Relaxed structures: F-43m BeS(111)B on P63/mmc InGaO3(0001)

4 cells of BeS(111)B on 4 of InGaO3(0001), with [01-1] along [11-20]; the film is strained by −3.4% and −3.4% in the plane and +1.4% along its normal. The learned potential PET-MAD placed the film on the substrate, for up to three pairs of terminations. DFT then relaxed up to 6 Å on each side of the interface, with the rest of the substrate held and the rest of the film rigid, and the same atoms of each slab alone.

The interface (32 Be, 12 Ga, 12 In, 36 O and 32 S atoms), relaxed in r2SCAN+rVV10:
124
Lattice="-6.643 0 0 3.3215 -5.753 0 0 0 53.76" pbc="T T F"
O -2.057 -3.109 6.57
O -3.718 -0.233 6.57
Ga -1.288 -4.582 7.271
Ga -2.949 -1.706 7.271
O -1.617 -4.769 9.052
O 1.619 -4.818 9.134
O -3.278 -1.892 9.052
O -0.042 -1.941 9.134
In 1.618 -2.9 10.09
In -0.043 -0.024 10.09
In 0.03 -5.734 10.246
In -1.631 -2.858 10.246
O -3.312 -3.828 11.177
O -4.972 -0.952 11.177
O -0.011 -3.84 11.254
O -1.672 -0.963 11.254
Ga -3.322 -3.835 13.171
Ga 0 -3.835 13.171
O -1.661 -2.877 13.171
O 1.661 -2.877 13.171
Ga -4.982 -0.959 13.171
Ga -1.661 -0.959 13.171
O -3.322 0 13.171
O 0 0 13.171
O -3.322 -3.835 15.126
O 0 -3.835 15.126
O -4.982 -0.959 15.126
O -1.661 -0.959 15.126
In -1.661 -2.877 16.178
In 1.661 -2.877 16.178
In -3.322 0 16.178
In 0 0 16.178
O -1.661 -4.794 17.229
O 1.661 -4.794 17.229
O -3.322 -1.918 17.229
O 0 -1.918 17.229
Ga -1.661 -4.794 19.184
Ga 1.661 -4.794 19.184
O -1.661 -2.877 19.184
O 1.661 -2.877 19.184
Ga -3.322 -1.918 19.184
Ga 0 -1.918 19.184
O -3.322 0 19.184
O 0 0 19.184
O -3.356 -1.937 21.074
O -1.69 -4.811 21.169
O 1.678 -4.753 21.156
O 0.044 -1.924 21.155
In -4.97 -2.869 22.124
In -1.661 -2.849 22.118
In -3.298 -0.014 22.118
In -0.028 -0.016 22.369
O -1.738 -1.003 23.107
O -3.294 -3.699 23.241
O -4.851 -1.003 23.241
O -0.186 -3.943 23.402
Be 0.207 -3.716 24.839
O -0.019 -0.011 24.819
Ga -3.581 -4.007 25.049
O 1.504 -2.967 25.019
Ga -5.26 -1.099 25.049
S -0.174 -3.937 27.017
S -1.797 -1.038 27.059
S -3.42 -3.873 27.31
S -5.064 -1.026 27.31
Be 1.489 -4.929 27.853
Be -0.202 -2 27.853
Be -1.748 -4.845 27.954
Be -3.339 -1.928 27.985
S -1.771 -4.858 30.037
S 1.531 -4.86 29.981
S -0.122 -1.998 29.981
S -3.434 -1.983 30.06
Be -0.131 -0.077 30.737
Be 1.533 -2.951 30.751
Be -1.768 -2.939 30.771
Be -3.429 -0.063 30.771
S -1.779 -2.946 32.856
S 1.543 -2.946 32.856
S -3.439 -0.069 32.856
S -0.118 -0.069 32.856
Be -3.439 -3.905 33.598
Be -0.118 -3.905 33.598
Be -5.1 -1.028 33.598
Be -1.778 -1.028 33.598
S -3.439 -3.904 35.704
S -0.118 -3.904 35.704
S -5.1 -1.028 35.704
S -1.779 -1.028 35.704
Be -1.778 -4.863 36.445
Be 1.543 -4.863 36.445
Be -3.439 -1.987 36.445
Be -0.118 -1.987 36.445
S -1.779 -4.863 38.551
S 1.543 -4.863 38.551
S -3.439 -1.987 38.551
S -0.118 -1.987 38.551
Be -1.778 -2.946 39.293
Be 1.543 -2.946 39.293
Be -3.439 -0.069 39.293
Be -0.118 -0.069 39.293
S -1.779 -2.946 41.398
S 1.543 -2.946 41.398
S -3.439 -0.069 41.398
S -0.118 -0.069 41.398
Be -3.439 -3.905 42.14
Be -0.118 -3.905 42.14
Be -5.1 -1.028 42.14
Be -1.778 -1.028 42.14
S -3.441 -3.91 44.233
S -0.119 -3.903 44.243
S -5.108 -1.023 44.234
S -1.775 -1.023 44.233
Be -3.441 -1.985 44.908
Be -1.786 -4.865 45.009
Be 1.547 -4.866 45.009
Be -0.12 -1.98 45.009
S -1.892 -4.921 47.111
S 1.635 -4.92 47.11
S -3.446 -1.984 47.084
S -0.125 -1.866 47.11
Be -0.128 -5.714 47.207
Be -1.694 -2.997 47.207
Be 1.444 -2.996 47.207

The strained slab of F-43m BeS(111)B alone (32 Be and 32 S atoms), relaxed in r2SCAN+rVV10:
64
Lattice="-6.643 0 0 3.3215 -5.753 0 0 0 33.6" pbc="T T F"
Be 1.537 -2.948 6.518
S -3.455 -3.901 6.976
S -0.115 -3.901 6.977
S -5.107 -1.041 6.976
S -1.785 -1.03 6.966
Be 1.537 -4.969 7.826
Be -1.785 -4.866 7.781
Be -3.356 -1.937 7.826
Be -0.214 -1.937 7.826
S -1.784 -4.865 9.867
S 1.538 -4.865 9.912
S -3.444 -1.988 9.912
S -0.123 -1.988 9.912
Be -1.783 -2.943 10.642
Be 1.538 -2.947 10.644
Be -3.441 -0.072 10.642
Be -0.125 -0.072 10.642
S -1.781 -2.946 12.739
S 1.54 -2.946 12.739
S -3.442 -0.07 12.739
S -0.12 -0.07 12.739
Be -3.441 -3.905 13.481
Be -0.12 -3.905 13.481
Be -5.102 -1.029 13.481
Be -1.781 -1.029 13.481
S -3.442 -3.905 15.587
S -0.12 -3.905 15.587
S -5.103 -1.028 15.587
S -1.781 -1.028 15.587
Be -1.781 -4.864 16.328
Be 1.541 -4.864 16.328
Be -3.441 -1.988 16.328
Be -0.12 -1.988 16.328
S -1.781 -4.864 18.434
S 1.54 -4.864 18.434
S -3.442 -1.987 18.434
S -0.12 -1.987 18.434
Be -1.781 -2.946 19.176
Be 1.541 -2.946 19.176
Be -3.441 -0.07 19.176
Be -0.12 -0.07 19.176
S -1.781 -2.946 21.281
S 1.54 -2.946 21.281
S -3.442 -0.07 21.281
S -0.12 -0.07 21.281
Be -3.441 -3.905 22.023
Be -0.12 -3.905 22.023
Be -5.102 -1.029 22.023
Be -1.781 -1.029 22.023
S -3.443 -3.91 24.116
S -0.121 -3.904 24.126
S -5.111 -1.024 24.117
S -1.777 -1.024 24.116
Be -3.444 -1.986 24.791
Be -1.788 -4.865 24.892
Be 1.545 -4.867 24.892
Be -0.123 -1.981 24.892
S -1.895 -4.922 26.994
S 1.632 -4.92 26.993
S -3.448 -1.985 26.967
S -0.127 -1.867 26.992
Be -0.131 -5.714 27.09
Be -1.697 -2.998 27.09
Be 1.441 -2.997 27.09

The interface (32 Be, 12 Ga, 12 In, 36 O and 32 S atoms), relaxed in r2SCAN+rVV10:
124
Lattice="-6.643 0 0 3.3215 -5.753 0 0 0 57.6" pbc="T T F"
O -2.057 -3.109 7.075
O -3.718 -0.233 7.075
Ga -1.288 -4.582 7.776
Ga -2.949 -1.706 7.776
O -1.617 -4.769 9.557
O 1.619 -4.818 9.64
O -3.278 -1.892 9.557
O -0.042 -1.941 9.64
In 1.618 -2.9 10.595
In -0.043 -0.024 10.595
In 0.03 -5.734 10.752
In -1.631 -2.858 10.752
O -3.312 -3.828 11.682
O -4.972 -0.952 11.682
O -0.011 -3.84 11.759
O -1.672 -0.963 11.759
Ga -3.322 -3.835 13.676
Ga 0 -3.835 13.676
O -1.661 -2.877 13.676
O 1.661 -2.877 13.676
Ga -4.982 -0.959 13.676
Ga -1.661 -0.959 13.676
O -3.322 0 13.676
O 0 0 13.676
O -3.322 -3.835 15.631
O 0 -3.835 15.631
O -4.982 -0.959 15.631
O -1.661 -0.959 15.631
In -1.661 -2.877 16.683
In 1.661 -2.877 16.683
In -3.322 0 16.683
In 0 0 16.683
O -1.661 -4.794 17.734
O 1.661 -4.794 17.734
O -3.322 -1.918 17.734
O 0 -1.918 17.734
Ga -1.661 -4.794 19.69
Ga 1.661 -4.794 19.69
O -1.661 -2.877 19.69
O 1.661 -2.877 19.69
Ga -3.322 -1.918 19.69
Ga 0 -1.918 19.69
O -3.322 0 19.69
O 0 0 19.69
O 1.679 -4.782 21.607
O 0.019 -1.908 21.607
O -1.68 -4.805 21.669
O -3.343 -1.93 21.701
In 1.626 -2.896 22.632
In -0.026 -0.015 22.595
In 0.04 -5.732 22.765
In -1.622 -2.852 22.766
O 0.021 -3.823 23.674
O -1.607 -0.927 23.727
O -3.326 -3.886 23.851
O -5.027 -0.937 23.855
Ga -3.882 -4.105 25.559
Ga -5.484 -1.305 25.567
O 1.447 -3.001 25.945
O -0.009 -0.004 26.258
Be -2.819 -5.459 27.694
S -3.122 -3.546 28.138
S -4.64 -0.932 28.136
S 0.14 -3.76 28.285
Be -4.876 -2.818 29.066
Be -0.189 -5.456 29.238
Be -1.492 -3.194 29.24
S -3.216 -5.696 31.074
S -4.859 -2.809 31.148
S 0.128 -5.695 31.203
S -1.542 -2.801 31.205
Be -1.614 -4.771 31.915
Be 1.843 -4.74 31.896
Be -3.227 -1.868 31.917
Be 0.142 -1.792 31.897
S -1.543 -4.731 34.006
S 1.778 -4.731 34.006
S -3.204 -1.854 34.006
S 0.117 -1.854 34.006
Be -3.204 -3.772 34.747
Be 0.117 -3.772 34.747
Be -4.865 -0.896 34.747
Be -1.543 -0.896 34.747
S -3.204 -3.772 36.853
S 0.117 -3.772 36.853
S -4.865 -0.895 36.853
S -1.543 -0.895 36.853
Be -3.204 -5.69 37.594
Be 0.117 -5.69 37.594
Be -4.865 -2.813 37.594
Be -1.543 -2.813 37.594
S -3.204 -5.689 39.7
S 0.117 -5.689 39.7
S -4.865 -2.813 39.7
S -1.543 -2.813 39.7
Be -1.543 -4.731 40.442
Be 1.778 -4.731 40.442
Be -3.204 -1.855 40.442
Be 0.117 -1.855 40.442
S -1.543 -4.731 42.547
S 1.778 -4.731 42.547
S -3.204 -1.854 42.547
S 0.117 -1.854 42.547
Be -3.204 -3.772 43.289
Be 0.117 -3.772 43.289
Be -4.865 -0.896 43.289
Be -1.543 -0.896 43.289
S -3.258 -3.801 45.371
S 0.171 -3.8 45.369
S -1.544 -0.829 45.37
S -4.865 -0.893 45.458
Be -1.544 -2.809 45.781
Be -3.191 -5.695 46.229
Be 0.102 -5.695 46.228
Be -4.866 -2.795 46.228
S -1.545 -2.808 47.726
S -3.166 -5.709 48.446
S 0.076 -5.706 48.447
S -4.866 -2.759 48.445
Be 1.776 -4.723 48.591
Be -1.546 -4.367 49.023
Be -2.896 -2.026 49.02
Be -0.195 -2.027 49.018
S -1.547 -2.808 50.505

The strained slab of F-43m BeS(111)B alone (32 Be and 32 S atoms), relaxed in r2SCAN+rVV10:
64
Lattice="-6.643 0 0 3.3215 -5.753 0 0 0 35.84" pbc="T T F"
S -3.222 -3.756 6.787
S 0.148 -3.757 6.787
S -4.859 -0.922 6.787
Be -4.859 -2.812 7.623
Be -2.858 -5.491 7.669
Be -0.216 -5.492 7.669
Be -1.537 -3.204 7.669
S -3.213 -5.695 9.702
S 0.14 -5.695 9.701
S -4.858 -2.809 9.729
S -1.537 -2.791 9.701
Be -1.537 -4.727 10.455
Be 1.785 -4.707 10.451
Be -3.214 -1.86 10.451
Be 0.141 -1.86 10.451
S -1.536 -4.724 12.549
S 1.785 -4.724 12.549
S -3.197 -1.847 12.549
S 0.124 -1.847 12.549
Be -3.197 -3.765 13.29
Be 0.124 -3.765 13.29
Be -4.858 -0.889 13.29
Be -1.536 -0.889 13.29
S -3.197 -3.765 15.396
S 0.124 -3.765 15.396
S -4.858 -0.888 15.396
S -1.536 -0.888 15.396
Be -3.197 -5.683 16.138
Be 0.124 -5.683 16.138
Be -4.858 -2.807 16.138
Be -1.536 -2.807 16.138
S -3.197 -5.683 18.244
S 0.124 -5.683 18.244
S -4.858 -2.806 18.244
S -1.536 -2.806 18.244
Be -1.536 -4.724 18.985
Be 1.785 -4.724 18.985
Be -3.197 -1.848 18.985
Be 0.124 -1.848 18.985
S -1.536 -4.724 21.091
S 1.785 -4.724 21.091
S -3.197 -1.847 21.091
S 0.124 -1.847 21.091
Be -3.197 -3.765 21.832
Be 0.124 -3.765 21.832
Be -4.858 -0.889 21.832
Be -1.536 -0.889 21.832
S -3.251 -3.794 23.914
S 0.178 -3.793 23.913
S -1.537 -0.822 23.913
S -4.858 -0.886 24.001
Be -1.537 -2.802 24.324
Be -3.184 -5.688 24.772
Be 0.109 -5.688 24.772
Be -4.859 -2.788 24.771
S -1.538 -2.801 26.269
S -3.159 -5.702 26.99
S 0.083 -5.699 26.991
S -4.859 -2.752 26.988
Be 1.784 -4.716 27.134
Be -1.539 -4.36 27.566
Be -2.889 -2.019 27.564
Be -0.188 -2.02 27.562
S -1.54 -2.801 29.048
